Relaxed surfaces of HgMg2Se3 (Cmc21)

Miller indices refer to the conventional cell with roughly a = 12.7 Å, b = 7.4 Å, c = 6.9 Å. A slab's termination, or an adsorbate's site, needn't be the most stable one. Unless it was free, the lattice is the bulk crystal's, which may come from another functional.

A (110) slab (4 Hg, 8 Mg and 12 Se atoms), relaxed in r2SCAN+rVV10:
24
Lattice="6.9324 0 0 0 7.342 0 0 0 24.9396" pbc="T T F"
Se 2.556 5.87 7.017
Se 6.182 1.361 7.065
Hg 3.8 0.667 7.655
Mg 0.241 6.499 7.701
Mg 6.875 2.485 9.239
Mg 3.382 4.798 9.175
Se 2.522 2.393 9.341
Se 5.97 4.895 9.254
Se 2.602 6.124 11.273
Mg 3.39 1.233 11.448
Se 5.964 1.323 11.365
Hg 6.851 6.138 11.492
Hg 3.385 4.859 13.448
Mg 6.856 2.422 13.492
Se 2.498 2.332 13.575
Se 6.068 4.873 13.666
Se 5.988 1.262 15.599
Mg 3.409 1.17 15.701
Se 2.504 6.102 15.686
Mg 6.848 6.199 15.765
Mg 3.707 4.498 17.238
Hg 0.334 2.988 17.285
Se 2.716 2.294 17.875
Se 6.022 5.127 17.923

A (100) slab (4 Hg, 8 Mg and 12 Se atoms), relaxed in r2SCAN+rVV10 with the first 8 atoms held:
24
Lattice="6.9324 0 0 0 7.3453 0 0 0 24.8948" pbc="T T F"
Hg 0.015 1.263 11.377
Se 2.684 1.283 11.377
Hg 3.482 6.082 11.377
Se 6.15 6.062 11.377
Mg 3.467 2.449 13.517
Mg 0.001 4.896 13.517
Se 6.032 2.499 13.565
Se 2.566 4.847 13.565
Se 2.62 1.304 7.066
Se 6.086 6.041 7.066
Mg 0.244 0.854 7.632
Mg 3.71 6.491 7.632
Mg 3.411 2.445 9.178
Se 6.003 2.481 9.191
Se 2.537 4.865 9.191
Mg 6.878 4.9 9.178
Se 2.577 1.228 15.576
Mg 6.924 1.186 15.615
Se 6.043 6.117 15.576
Mg 3.458 6.16 15.615
Hg 3.845 2.942 17.243
Hg 0.379 4.403 17.243
Se 6.207 2.188 17.869
Se 2.741 5.157 17.869

A (010) slab (6 Hg, 12 Mg and 18 Se atoms), relaxed in r2SCAN+rVV10:
36
Lattice="6.9324 0 0 0 12.7149 0 0 0 22.99" pbc="T T F"
Se 6.074 2.271 6.927
Se 6.074 10.444 6.927
Se 6.257 6.357 7.023
Mg 3.775 2.125 7.819
Mg 3.775 10.589 7.819
Hg 3.908 6.357 7.907
Hg 6.666 0 8.029
Mg 6.855 4.251 8.333
Mg 6.855 8.464 8.333
Se 2.548 0 8.392
Se 2.518 4.2 8.568
Se 2.518 8.515 8.568
Se 6.072 0 10.773
Se 5.931 4.188 10.765
Se 5.931 8.527 10.765
Hg 3.415 0 10.973
Mg 3.357 4.244 11.015
Mg 3.357 8.471 11.015
Mg 6.823 2.114 11.975
Hg 6.881 6.357 12.017
Mg 6.823 10.601 11.975
Se 2.465 2.169 12.225
Se 2.606 6.357 12.217
Se 2.465 10.545 12.225
Se 5.984 2.158 14.422
Se 5.984 10.557 14.422
Se 6.014 6.357 14.598
Mg 3.389 2.106 14.657
Mg 3.389 10.608 14.657
Hg 3.2 6.357 14.961
Hg 0.442 0 15.083
Mg 0.308 4.232 15.171
Mg 0.308 8.483 15.171
Se 2.79 0 15.967
Se 2.608 4.087 16.063
Se 2.608 8.628 16.063

A (310) slab (6 Hg, 12 Mg and 18 Se atoms), relaxed in r2SCAN+rVV10:
36
Lattice="6.9324 0 0 0 12.7206 0 0 0 22.9538" pbc="T T F"
Se 2.762 4.319 6.895
Se 2.612 12.6 6.909
Se 2.625 8.454 7.056
Hg 0.426 4.225 7.835
Mg 0.299 8.483 7.825
Mg 0.313 12.717 7.796
Hg 3.257 2.068 8.15
Mg 3.378 10.559 8.24
Mg 3.38 6.383 8.297
Se 5.983 10.607 8.401
Se 6.027 2.083 8.533
Se 5.978 6.402 8.532
Se 2.468 6.262 10.738
Se 2.588 10.655 10.732
Se 2.476 2.108 10.811
Mg 6.841 2.146 10.985
Mg 6.825 6.312 10.969
Hg 6.842 10.625 11.005
Hg 3.376 8.439 11.949
Mg 3.359 0.031 11.985
Mg 3.375 4.197 11.969
Se 5.942 4.235 12.143
Se 5.934 0.082 12.216
Se 6.055 8.409 12.222
Se 2.561 4.26 14.421
Se 2.511 12.662 14.422
Se 2.517 8.456 14.553
Mg 6.844 8.504 14.714
Mg 6.847 12.68 14.657
Hg 6.724 4.275 14.804
Hg 3.892 2.118 15.119
Mg 3.765 10.581 15.129
Mg 3.779 6.346 15.158
Se 6.091 10.61 15.898
Se 6.078 6.464 16.044
Se 6.229 2.024 16.059

A (100) slab (8 Hg, 16 Mg and 24 Se atoms), relaxed in r2SCAN+rVV10:
48
Lattice="6.9324 0 0 0 14.6906 0 0 0 27.0349" pbc="T T F"
Se 6.174 9.501 7.06
Se 2.707 12.535 7.06
Hg 3.86 10.356 7.662
Hg 0.394 11.679 7.662
Se 2.589 1.335 9.166
Se 6.056 6.01 9.166
Mg 6.849 8.4 9.298
Se 2.518 8.599 9.309
Se 5.984 13.437 9.309
Mg 3.382 13.636 9.298
Mg 0.239 0.926 9.765
Mg 3.705 6.419 9.765
Mg 3.386 2.404 11.296
Se 5.969 2.502 11.325
Se 2.503 4.843 11.325
Mg 6.852 4.941 11.296
Se 5.934 9.789 11.303
Se 2.468 12.247 11.303
Mg 3.35 9.841 11.405
Mg 6.816 12.195 11.405
Se 2.619 1.331 13.517
Hg 6.879 1.291 13.517
Se 6.085 6.014 13.517
Hg 3.413 6.054 13.517
Se 2.579 8.621 13.517
Hg 6.821 8.576 13.517
Se 6.045 13.415 13.517
Hg 3.355 13.46 13.517
Mg 3.35 9.841 15.63
Mg 6.816 12.195 15.63
Mg 3.386 2.404 15.739
Se 5.969 2.502 15.71
Se 2.503 4.843 15.71
Mg 6.852 4.941 15.739
Se 5.934 9.789 15.732
Se 2.468 12.247 15.732
Mg 0.239 0.926 17.27
Mg 3.705 6.419 17.27
Mg 6.849 8.4 17.737
Se 2.518 8.599 17.726
Se 5.984 13.437 17.726
Mg 3.382 13.636 17.737
Se 2.589 1.335 17.869
Se 6.056 6.01 17.869
Hg 3.86 10.356 19.373
Hg 0.394 11.679 19.373
Se 6.174 9.501 19.975
Se 2.707 12.535 19.975
